Relaxed structures from a DFT study of the aqueous oxidation of the Si-Si bond of Si(OH)F-Si on an edge of a ten-atom cage cut from silicon and capped with H, as on a (100) face (a cluster model of silicon) by HO2⁻; 3 further explicit waters, multistep oxidation

They can include metastable forms and fragments. Learned potentials proposed many of the starting structures.

The reactants' complex (1 F, 22 H, 6 O and 10 Si atoms, charge -1, singlet), relaxed in B3LYP-D4 in a continuum of water:
39
pbc="F F F"
O -1.965 0.602 0.517
Si -1.144 -0.764 0.484
F -2.116 -2.017 0.962
Si -0.411 -1.326 -1.693
Si 1.12 0.321 -2.364
Si 2.945 0.368 -0.888
Si 3.991 -1.734 -0.894
Si 2.47 -3.385 -0.207
Si 0.656 -3.414 -1.696
Si 1.722 -2.889 1.962
Si 0.677 -0.788 1.992
Si 2.22 0.836 1.294
O -3.753 2.702 -1.255
O -2.515 2.043 -1.602
O -4.663 0.811 0.727
O -1.466 2.713 2.011
O -2.748 4.518 0.446
H -3.444 3.437 -0.651
H -1.563 -1.346 -2.644
H 1.618 0.046 -3.742
H 0.457 1.654 -2.382
H 3.92 1.41 -1.326
H 5.165 -1.715 0.024
H 4.491 -2.047 -2.262
H 3.144 -4.717 -0.211
H -0.307 -4.477 -1.291
H 1.148 -3.751 -3.062
H 0.763 -3.939 2.409
H 2.881 -2.912 2.898
H 0.217 -0.474 3.377
H 1.586 2.185 1.336
H 3.398 0.867 2.206
H -2.319 1.462 -0.796
H -4.673 1.498 0.032
H -3.695 0.61 0.771
H -0.508 2.86 1.992
H -1.612 1.881 1.469
H -2.27 3.907 1.07
H -3.417 4.963 0.987

The products' complex (1 F, 22 H, 6 O and 10 Si atoms, charge -1, singlet), relaxed in B3LYP-D4 in a continuum of water:
39
pbc="F F F"
O 2.59 -0.839 -0.801
Si 1.395 0.071 -1.301
F 1.602 0.448 -2.887
Si 1.158 2.109 -0.174
Si -0.579 3.381 -1.113
Si -2.718 2.518 -0.665
Si -2.979 2.326 1.659
Si -1.378 0.837 2.513
Si 0.765 1.703 2.104
Si -1.699 -1.267 1.525
Si -1.557 -1.156 -0.82
Si -3.097 0.416 -1.643
O -0.048 -0.704 -1.3
O 4.407 0.105 0.921
O 2.968 -2.927 -2.558
O 1.977 -2.888 0.792
O 0.913 -4.42 -1.203
H 3.907 0.272 1.734
H 2.424 2.889 -0.294
H -0.535 4.765 -0.56
H -0.375 3.484 -2.585
H -3.727 3.483 -1.195
H -2.815 3.662 2.298
H -4.349 1.833 1.978
H -1.56 0.706 3.989
H 1.797 0.763 2.627
H 0.894 2.977 2.867
H -0.71 -2.24 2.07
H -3.062 -1.757 1.877
H -1.824 -2.506 -1.393
H -2.991 0.511 -3.126
H -4.48 -0.023 -1.305
H 3.726 -0.235 0.277
H 2.905 -2.15 -1.949
H 2.264 -3.522 -2.226
H 2.193 -2.081 0.242
H 1.371 -2.576 1.48
H 0.035 -4.083 -1.435
H 1.194 -3.887 -0.417

An intermediate (1 F, 22 H, 6 O and 10 Si atoms, charge -1, singlet), relaxed in B3LYP-D4 in a continuum of water:
39
pbc="F F F"
O -1.619 2.547 0.225
Si -1.127 0.942 0.081
F -2.739 0.563 -0.502
Si -0.208 -0.086 -1.862
Si 1.798 -1.211 -1.403
Si 1.478 -2.725 0.364
Si -0.093 -4.326 -0.329
Si -2.129 -3.257 -0.802
Si -1.728 -1.737 -2.549
Si -2.876 -2.247 1.184
Si -1.362 -0.589 1.87
Si 0.653 -1.708 2.314
O 0.63 1.309 0.494
O 0.842 1.825 1.848
O 2.286 5.219 -0.31
O 2.296 2.653 -1.142
O 0.233 4.411 1.253
H -0.953 3.197 0.524
H 0.013 0.855 -3.004
H 2.249 -2.006 -2.585
H 2.912 -0.279 -1.072
H 2.768 -3.414 0.67
H -0.284 -5.347 0.741
H 0.406 -5.043 -1.538
H -3.118 -4.285 -1.25
H -3.012 -1.143 -3.017
H -1.187 -2.528 -3.696
H -4.245 -1.693 0.984
H -3.008 -3.335 2.2
H -1.872 0.002 3.147
H 1.691 -0.805 2.884
H 0.443 -2.795 3.317
H 2.37 4.299 -0.677
H 0.954 4.829 0.713
H 2.03 5.772 -1.063
H 1.691 2.15 -0.533
H 3.119 2.144 -1.156
H -0.002 5.046 1.945
H 0.7 2.798 1.732
